Relaxed structures: Cmce BaB2Se6(001) on P-43m Cu3TaTe4(100)

3 cells of BaB2Se6(001) on 4 of Cu3TaTe4(100), with [100] along [001]; the film is strained by +4.7% and +2.3% in the plane and −1.3% along its normal. The learned potential PET-MAD placed the film on the substrate, for up to three pairs of terminations. DFT then relaxed up to 6 Å on each side of the interface, with the rest of the substrate held and the rest of the film rigid, and the same atoms of each slab alone.

The interface (24 B, 12 Ba, 48 Cu, 72 Se, 16 Ta and 64 Te atoms), relaxed in r2SCAN+rVV10:
236
Lattice="0 -11.8146 0 11.8146 -5.9073 0 0 0 56" pbc="T T F"
Cu 8.856 -14.769 6.588
Cu 8.856 -8.862 6.588
Te 4.444 -13.259 7.616
Te 1.461 -10.367 7.61
Te 4.444 -7.352 7.616
Te 1.461 -4.46 7.61
Te 10.442 -13.207 7.659
Te 7.27 -10.424 7.659
Te 10.442 -7.299 7.659
Te 7.27 -4.517 7.659
Ta 8.857 -14.769 9.217
Cu 5.887 -14.721 9.179
Cu 2.946 -11.816 9.166
Cu 8.854 -11.815 9.178
Cu 0.018 -8.915 9.177
Ta 2.95 -8.861 9.151
Ta 8.857 -8.862 9.217
Cu 5.887 -8.813 9.179
Cu 2.946 -5.909 9.166
Cu 8.854 -5.908 9.178
Cu 0.018 -3.007 9.177
Ta 2.95 -2.954 9.151
Te 10.386 -16.312 10.718
Te 7.327 -13.23 10.721
Te 4.484 -10.392 10.705
Te 10.386 -10.404 10.718
Te 1.412 -7.335 10.708
Te 7.327 -7.323 10.721
Te 4.484 -4.484 10.705
Te 1.412 -1.428 10.708
Cu 8.861 -14.768 12.127
Cu 2.954 -8.861 12.127
Cu 8.861 -8.861 12.127
Cu 2.954 -2.954 12.127
Te 4.484 -13.239 13.551
Te 10.391 -13.239 13.551
Te 1.424 -10.391 13.551
Te 7.331 -10.391 13.551
Te 4.484 -7.331 13.551
Te 10.391 -7.331 13.551
Te 1.424 -4.484 13.551
Te 7.331 -4.484 13.551
Ta 8.861 -14.768 15.081
Cu 2.954 -11.815 15.081
Cu 8.861 -11.815 15.081
Cu 0 -8.861 15.081
Ta 2.954 -8.861 15.081
Cu 5.907 -8.861 15.081
Ta 8.861 -8.861 15.081
Cu 2.954 -5.907 15.081
Cu 8.861 -5.907 15.081
Cu 0 -2.954 15.081
Ta 2.954 -2.954 15.081
Cu 5.907 -2.954 15.081
Te 10.391 -16.298 16.611
Te 7.331 -13.239 16.611
Te 4.484 -10.391 16.611
Te 10.391 -10.391 16.611
Te 1.424 -7.331 16.611
Te 7.331 -7.331 16.611
Te 4.484 -4.484 16.611
Te 1.424 -1.424 16.611
Cu 8.861 -14.768 18.035
Cu 2.954 -8.861 18.035
Cu 8.861 -8.861 18.035
Cu 2.954 -2.954 18.035
Te 4.484 -13.239 19.459
Te 10.391 -13.239 19.459
Te 1.424 -10.391 19.459
Te 7.331 -10.391 19.459
Te 4.484 -7.331 19.459
Te 10.391 -7.331 19.459
Te 1.424 -4.484 19.459
Te 7.331 -4.484 19.459
Ta 8.861 -14.768 20.988
Cu 2.954 -11.815 20.988
Cu 8.861 -11.815 20.988
Cu 0 -8.861 20.988
Ta 2.954 -8.861 20.988
Cu 5.907 -8.861 20.988
Ta 8.861 -8.861 20.988
Cu 2.954 -5.907 20.988
Cu 8.861 -5.907 20.988
Cu 0 -2.954 20.988
Ta 2.954 -2.954 20.988
Cu 5.907 -2.954 20.988
Te 10.391 -16.298 22.518
Te 7.331 -13.239 22.518
Te 4.484 -10.391 22.518
Te 10.391 -10.391 22.518
Te 1.424 -7.331 22.518
Te 7.331 -7.331 22.518
Te 4.484 -4.484 22.518
Te 1.424 -1.424 22.518
Cu 8.861 -14.768 23.942
Cu 2.954 -8.861 23.942
Cu 8.861 -8.861 23.942
Cu 2.954 -2.954 23.942
Te 10.402 -13.23 25.341
Te 1.43 -10.439 25.323
Te 7.339 -10.393 25.348
Te 4.467 -7.301 25.316
Te 7.335 -4.489 25.347
Te 4.475 -13.243 25.364
Te 10.412 -7.353 25.399
Te 1.41 -4.448 25.404
Cu 11.788 -14.84 26.823
Ta 2.948 -8.871 26.814
Cu 5.935 -8.794 26.812
Ta 8.867 -14.761 26.883
Cu 5.939 -14.741 26.862
Cu 2.953 -11.823 26.896
Cu 8.883 -11.801 26.881
Ta 8.85 -8.868 26.924
Cu 2.948 -5.908 26.874
Cu 8.852 -5.914 26.889
Ta 2.97 -2.948 26.919
Cu 11.8 -8.881 26.994
Te 4.54 -10.365 28.336
Te 1.381 -7.365 28.347
Te 10.363 -16.275 28.409
Te 7.363 -13.24 28.401
Te 7.328 -7.346 28.41
Te 4.552 -4.526 28.38
Te 10.314 -10.37 28.506
Te 1.46 -1.403 28.517
Cu 3.041 -8.794 29.593
Cu 3.056 -2.953 29.698
Se 4.957 -11.996 31.4
Se 8.904 -5.995 31.433
Se 0.941 -5.881 31.523
Se 11.304 -15.508 31.698
Se 7.35 -9.689 31.672
Se 3.458 -8.011 31.725
Se 7.37 -14.206 31.765
Se 11.283 -8.236 31.75
Se 3.479 -3.86 31.834
B 9.777 -16.47 32.736
B 5.789 -10.587 32.665
B 5.821 -13.264 32.759
B 1.811 -7.25 32.785
B 9.719 -7.341 32.752
B 1.811 -4.605 32.856
Ba 1.82 -11.884 32.974
Ba 9.646 -11.912 32.959
Ba 5.946 -5.923 33.021
Se 4.418 -9.335 33.544
Se 0.546 -8.602 33.637
Se 8.346 -8.634 33.598
Se 8.425 -15.233 33.678
Se 0.542 -3.248 33.689
Se 4.452 -2.649 33.694
Se 6.437 -11.869 34.21
Se 10.417 -6.004 34.221
Se 2.523 -5.962 34.277
Se 2.662 -11.865 36.387
Se 10.538 -11.866 36.387
Se 6.6 -5.958 36.387
Se 8.35 -14.274 36.878
Se 0.46 -9.418 36.862
Se 8.336 -9.418 36.862
Se 4.412 -8.367 36.878
Se 4.398 -3.511 36.862
Se 0.474 -2.46 36.878
B 9.805 -13.186 37.829
Ba 5.859 -11.839 37.807
B 1.93 -10.51 37.801
B 9.806 -10.51 37.801
B 5.867 -7.279 37.829
Ba 1.921 -5.932 37.807
Ba 9.797 -5.932 37.807
B 5.868 -4.603 37.801
B 1.929 -1.371 37.829
Se 7.33 -15.344 38.759
Se 11.286 -14.262 38.764
Se 3.392 -9.437 38.759
Se 11.268 -9.437 38.759
Se 7.348 -8.354 38.764
Se 3.41 -2.447 38.764
Se 1.186 -11.83 39.236
Se 9.063 -11.83 39.236
Se 5.125 -5.923 39.236
Se 5.125 -11.832 41.479
Se 1.187 -5.925 41.479
Se 9.063 -5.925 41.479
Se 7.347 -14.263 41.947
Se 3.408 -8.355 41.947
Se 11.285 -8.355 41.947
Se 11.269 -15.339 41.953
Se 7.331 -9.432 41.953
Se 3.393 -3.524 41.953
B 9.807 -16.416 42.911
B 5.869 -13.186 42.888
Ba 1.923 -11.831 42.903
Ba 9.8 -11.831 42.903
B 5.869 -10.508 42.911
B 1.931 -7.279 42.888
B 9.807 -7.279 42.888
Ba 5.862 -5.923 42.903
B 1.93 -4.601 42.911
Se 0.48 -8.375 43.839
Se 8.357 -8.375 43.839
Se 4.419 -2.468 43.839
Se 8.339 -15.321 43.852
Se 4.401 -9.414 43.852
Se 0.463 -3.506 43.852
Se 6.605 -11.862 44.325
Se 2.666 -5.954 44.325
Se 10.543 -5.954 44.325
Se 2.463 -11.879 46.525
Se 10.339 -11.879 46.525
Se 6.401 -5.971 46.525
Se 8.402 -14.485 47.161
Se 0.526 -9.268 47.159
Se 8.403 -9.268 47.159
Se 4.464 -8.577 47.161
Se 4.465 -3.361 47.159
Se 0.526 -2.67 47.161
Ba 5.787 -11.872 47.67
Ba 1.848 -5.964 47.67
Ba 9.725 -5.964 47.67
B 9.749 -13.205 48.045
B 1.873 -10.553 48.04
B 9.749 -10.553 48.04
B 5.811 -7.298 48.045
B 5.811 -4.646 48.04
B 1.873 -1.391 48.045
Se 11.339 -14.058 49.03
Se 3.457 -9.697 49.03
Se 11.334 -9.697 49.03
Se 7.401 -8.151 49.03
Se 7.395 -3.79 49.03
Se 3.463 -2.243 49.03
Se 1.035 -11.876 49.38
Se 8.911 -11.876 49.38
Se 4.973 -5.969 49.38

The strained slab of Cmce BaB2Se6(001) alone (24 B, 12 Ba and 72 Se atoms), relaxed in r2SCAN+rVV10:
108
Lattice="0 -11.8146 0 11.8146 -5.9073 0 0 0 32" pbc="T T F"
Se 4.962 -11.867 7.013
Se 1.024 -5.959 7.013
Se 8.901 -5.958 7.013
Se 11.314 -15.569 7.346
Se 7.376 -14.068 7.348
Se 7.374 -9.661 7.346
Se 3.436 -8.162 7.349
Se 11.313 -8.162 7.349
Se 3.437 -3.755 7.346
B 9.741 -16.444 8.345
B 5.803 -13.194 8.347
B 5.802 -10.537 8.346
B 1.864 -7.286 8.347
B 9.74 -7.286 8.347
B 1.865 -4.63 8.345
Ba 1.839 -11.866 8.682
Ba 9.716 -11.865 8.682
Ba 5.778 -5.96 8.682
Se 8.389 -15.169 9.226
Se 4.449 -9.263 9.227
Se 0.509 -8.561 9.226
Se 8.386 -8.561 9.226
Se 0.512 -3.355 9.227
Se 4.449 -2.655 9.225
Se 6.433 -11.864 9.851
Se 2.495 -5.957 9.851
Se 10.371 -5.957 9.851
Se 2.655 -11.855 12.031
Se 10.532 -11.855 12.031
Se 6.593 -5.947 12.031
Se 8.344 -14.264 12.521
Se 0.453 -9.407 12.506
Se 8.33 -9.407 12.506
Se 4.405 -8.356 12.521
Se 4.391 -3.5 12.506
Se 0.467 -2.449 12.521
B 1.923 -10.499 13.444
B 9.799 -10.499 13.444
B 5.861 -4.592 13.444
B 9.799 -13.175 13.473
Ba 5.853 -11.828 13.451
B 5.86 -7.268 13.473
Ba 1.914 -5.921 13.451
Ba 9.791 -5.921 13.451
B 1.922 -1.36 13.473
Se 7.323 -15.334 14.403
Se 11.279 -14.251 14.408
Se 3.385 -9.426 14.403
Se 11.262 -9.426 14.403
Se 7.341 -8.344 14.408
Se 3.403 -2.436 14.408
Se 1.18 -11.819 14.88
Se 9.056 -11.819 14.88
Se 5.118 -5.912 14.88
Se 5.118 -11.821 17.123
Se 1.18 -5.914 17.123
Se 9.057 -5.914 17.123
Se 11.262 -15.328 17.597
Se 7.34 -14.252 17.591
Se 7.324 -9.421 17.597
Se 3.402 -8.345 17.591
Se 11.278 -8.345 17.591
Se 3.386 -3.513 17.597
B 5.862 -13.175 18.532
Ba 1.917 -11.82 18.547
Ba 9.793 -11.82 18.547
B 1.924 -7.268 18.532
B 9.801 -7.268 18.532
Ba 5.855 -5.912 18.547
B 9.8 -16.405 18.555
B 5.862 -10.497 18.555
B 1.924 -4.59 18.555
Se 8.333 -15.31 19.496
Se 4.395 -9.403 19.496
Se 0.474 -8.364 19.483
Se 8.35 -8.364 19.483
Se 0.456 -3.495 19.496
Se 4.412 -2.457 19.483
Se 6.598 -11.851 19.968
Se 2.66 -5.943 19.968
Se 10.536 -5.944 19.968
Se 2.456 -11.868 22.168
Se 10.333 -11.868 22.168
Se 6.395 -5.961 22.168
Se 8.396 -14.474 22.805
Se 0.52 -9.257 22.803
Se 8.396 -9.257 22.803
Se 4.457 -8.566 22.805
Se 4.458 -3.35 22.803
Se 0.519 -2.659 22.805
Ba 5.78 -11.861 23.313
Ba 1.842 -5.953 23.313
Ba 9.718 -5.953 23.313
B 9.742 -13.194 23.689
B 1.866 -10.542 23.684
B 9.743 -10.542 23.684
B 5.804 -7.287 23.689
B 5.804 -4.635 23.684
B 1.866 -1.38 23.689
Se 11.332 -14.047 24.674
Se 3.45 -9.686 24.673
Se 11.327 -9.687 24.673
Se 7.394 -8.14 24.674
Se 7.389 -3.779 24.673
Se 3.456 -2.232 24.674
Se 1.028 -11.865 25.024
Se 8.905 -11.865 25.024
Se 4.966 -5.958 25.024
